Relaxed structures: P4/nmm TaMoN(001) on P63/mmc Mg(10-11)

8 cells of TaMoN(001) on 4 of Mg(10-11), with [010] along [2-1-1-3]; the film is strained by −0.1% and −1.7% in the plane and +0.7% along its normal. The learned potential PET-MAD placed the film on the substrate, for up to three pairs of terminations. DFT then relaxed up to 6 Å on each side of the interface, with the rest of the substrate held and the rest of the film rigid, and the same atoms of each slab alone.

The interface (40 Mg, 32 Mo, 32 N and 32 Ta atoms), relaxed in r2SCAN+rVV10:
136
Lattice="1.5709 5.9012 0 -10.9962 5.9012 0 0 0 40.32" pbc="T T F"
Mg 0.004 1.499 7.271
Mg -7.851 7.4 7.271
Mg -4.709 7.4 7.271
Mg -1.567 7.4 7.271
Mg -6.28 4.687 7.617
Mg -3.138 4.687 7.617
Mg 0.004 4.687 7.617
Mg -7.851 10.588 7.617
Mg -4.709 2.832 9.654
Mg -1.567 2.832 9.654
Mg -9.421 8.733 9.654
Mg -6.28 8.733 9.654
Mg 0.001 0.087 10.075
Mg -7.853 5.988 10.075
Mg -4.711 5.988 10.075
Mg -1.57 5.988 10.075
Mg -6.284 4.136 12.082
Mg -3.142 4.136 12.082
Mg 0 4.136 12.082
Mg -7.854 10.037 12.082
Mg -1.571 1.394 12.484
Mg -9.425 7.295 12.484
Mg -6.284 7.295 12.484
Mg -3.142 7.295 12.484
Mg -7.949 5.523 14.502
Mg -1.652 5.467 14.671
Mg -4.806 5.797 14.733
Mg -9.544 11.102 14.658
Mg -7.647 8.602 14.764
Mg 0.169 2.377 14.932
Mg -2.955 2.694 14.902
Mg -4.474 8.898 14.897
Mg -9.599 6.105 17.226
Mg -0.035 6.707 17.207
Mg -3.08 7.289 17.22
Mg -0.948 3.82 17.283
Mg -3.899 4.363 17.279
Mg -6.827 4.987 17.275
Mg -6.109 7.949 17.282
Mg -8.977 9.112 17.312
N -9.744 5.936 19.447
N -0.123 6.671 19.424
N -3.076 7.39 19.426
N -0.911 3.715 19.456
N -3.859 4.436 19.456
N -6.803 5.173 19.464
N -6.024 8.126 19.453
N -8.963 8.884 19.465
Ta 0.176 1.877 19.668
Ta -2.778 2.597 19.662
Ta -5.733 3.321 19.669
Ta 0.958 4.843 19.669
Ta -1.991 5.558 19.662
Ta -4.941 6.272 19.668
Ta -7.881 7.024 19.677
Ta -7.101 9.987 19.672
Mo -0.913 3.712 21.612
Mo -3.856 4.444 21.612
Mo -6.801 5.181 21.619
Mo -9.747 5.928 21.615
Mo -0.126 6.663 21.605
Mo -3.071 7.394 21.604
Mo -6.017 8.13 21.615
Mo -8.963 8.878 21.618
Mo 0.167 1.867 23.107
Mo -2.777 2.602 23.105
Mo -5.72 3.338 23.107
Mo 0.953 4.818 23.106
Mo -1.991 5.554 23.105
Mo -4.935 6.29 23.107
Mo -7.882 7.029 23.108
Mo -7.097 9.979 23.108
Ta -0.911 3.709 24.963
Ta -3.856 4.447 24.963
Ta -6.802 5.185 24.963
Ta -9.747 5.922 24.963
Ta -0.125 6.66 24.963
Ta -3.071 7.397 24.963
Ta -6.016 8.135 24.963
Ta -8.962 8.873 24.963
N 0.169 1.865 25.306
N -2.776 2.602 25.306
N -5.722 3.34 25.306
N 0.955 4.815 25.306
N -1.991 5.553 25.306
N -4.936 6.291 25.306
N -7.882 7.028 25.306
N -7.096 9.979 25.306
N -0.911 3.709 27.233
N -3.856 4.447 27.233
N -6.802 5.185 27.233
N -9.747 5.922 27.233
N -0.125 6.66 27.233
N -3.071 7.397 27.233
N -6.016 8.135 27.233
N -8.962 8.873 27.233
Ta 0.169 1.865 27.576
Ta -2.776 2.603 27.576
Ta -5.721 3.341 27.576
Ta 0.955 4.816 27.576
Ta -1.991 5.554 27.576
Ta -4.936 6.291 27.576
Ta -7.882 7.029 27.576
Ta -7.096 9.98 27.576
Mo -0.916 3.706 29.416
Mo -3.861 4.443 29.416
Mo -6.806 5.181 29.416
Mo -9.752 5.919 29.416
Mo -0.13 6.656 29.416
Mo -3.076 7.394 29.416
Mo -6.021 8.132 29.416
Mo -8.966 8.869 29.416
Mo 0.166 1.861 30.915
Mo -2.78 2.599 30.915
Mo -5.725 3.337 30.915
Mo 0.951 4.812 30.915
Mo -1.994 5.55 30.915
Mo -4.94 6.287 30.915
Mo -7.885 7.025 30.915
Mo -7.1 9.975 30.915
Ta -0.914 3.702 32.758
Ta -3.86 4.44 32.758
Ta -6.805 5.178 32.758
Ta -9.75 5.915 32.758
Ta -0.129 6.653 32.758
Ta -3.074 7.391 32.758
Ta -6.02 8.128 32.758
Ta -8.965 8.866 32.758
N 0.166 1.857 33.125
N -2.78 2.595 33.125
N -5.725 3.333 33.125
N 0.951 4.808 33.125
N -1.994 5.546 33.125
N -4.94 6.283 33.125
N -7.885 7.021 33.125
N -7.1 9.972 33.125

The strained slab of P4/nmm TaMoN(001) alone (32 Mo, 32 N and 32 Ta atoms), relaxed in r2SCAN+rVV10:
96
Lattice="1.5709 5.9012 0 -10.9962 5.9012 0 0 0 26.88" pbc="T T F"
N -0.9 3.709 6.551
N -3.845 4.447 6.551
N -6.79 5.184 6.551
N -9.736 5.922 6.551
N -0.114 6.66 6.551
N -3.059 7.397 6.551
N -6.005 8.135 6.551
N -8.95 8.873 6.551
Ta 0.181 1.865 6.942
Ta -2.765 2.603 6.942
Ta -5.71 3.34 6.942
Ta 0.966 4.816 6.942
Ta -1.979 5.553 6.942
Ta -4.925 6.291 6.942
Ta -7.87 7.029 6.942
Ta -7.085 9.979 6.942
Mo -0.9 3.709 8.762
Mo -3.845 4.447 8.762
Mo -6.791 5.185 8.762
Mo -9.736 5.922 8.762
Mo -0.114 6.66 8.762
Mo -3.06 7.398 8.762
Mo -6.005 8.135 8.762
Mo -8.95 8.873 8.762
Mo 0.18 1.865 10.287
Mo -2.765 2.603 10.287
Mo -5.71 3.341 10.287
Mo 0.966 4.816 10.287
Mo -1.98 5.554 10.287
Mo -4.925 6.291 10.287
Mo -7.87 7.029 10.287
Mo -7.085 9.979 10.287
Ta -0.9 3.71 12.134
Ta -3.845 4.447 12.134
Ta -6.791 5.185 12.134
Ta -9.736 5.923 12.134
Ta -0.114 6.66 12.134
Ta -3.06 7.398 12.134
Ta -6.005 8.136 12.134
Ta -8.951 8.873 12.134
N 0.18 1.865 12.477
N -2.765 2.603 12.477
N -5.711 3.34 12.477
N 0.966 4.816 12.477
N -1.98 5.553 12.477
N -4.925 6.291 12.477
N -7.871 7.029 12.477
N -7.085 9.979 12.477
N -0.9 3.71 14.404
N -3.845 4.447 14.404
N -6.791 5.185 14.404
N -9.736 5.923 14.404
N -0.114 6.66 14.404
N -3.06 7.398 14.404
N -6.005 8.136 14.404
N -8.951 8.873 14.404
Ta 0.18 1.866 14.747
Ta -2.765 2.603 14.747
Ta -5.71 3.341 14.747
Ta 0.966 4.816 14.747
Ta -1.98 5.554 14.747
Ta -4.925 6.292 14.747
Ta -7.87 7.029 14.747
Ta -7.085 9.98 14.747
Mo -0.904 3.706 16.587
Mo -3.85 4.444 16.587
Mo -6.795 5.181 16.587
Mo -9.741 5.919 16.587
Mo -0.119 6.657 16.587
Mo -3.064 7.394 16.587
Mo -6.01 8.132 16.587
Mo -8.955 8.87 16.587
Mo 0.177 1.862 18.086
Mo -2.769 2.599 18.086
Mo -5.714 3.337 18.086
Mo 0.962 4.812 18.086
Mo -1.983 5.55 18.086
Mo -4.929 6.287 18.086
Mo -7.874 7.025 18.086
Mo -7.089 9.976 18.086
Ta -0.903 3.703 19.929
Ta -3.849 4.44 19.929
Ta -6.794 5.178 19.929
Ta -9.739 5.916 19.929
Ta -0.118 6.653 19.929
Ta -3.063 7.391 19.929
Ta -6.008 8.129 19.929
Ta -8.954 8.866 19.929
N 0.177 1.858 20.296
N -2.769 2.595 20.296
N -5.714 3.333 20.296
N 0.962 4.808 20.296
N -1.983 5.546 20.296
N -4.929 6.284 20.296
N -7.874 7.021 20.296
N -7.089 9.972 20.296
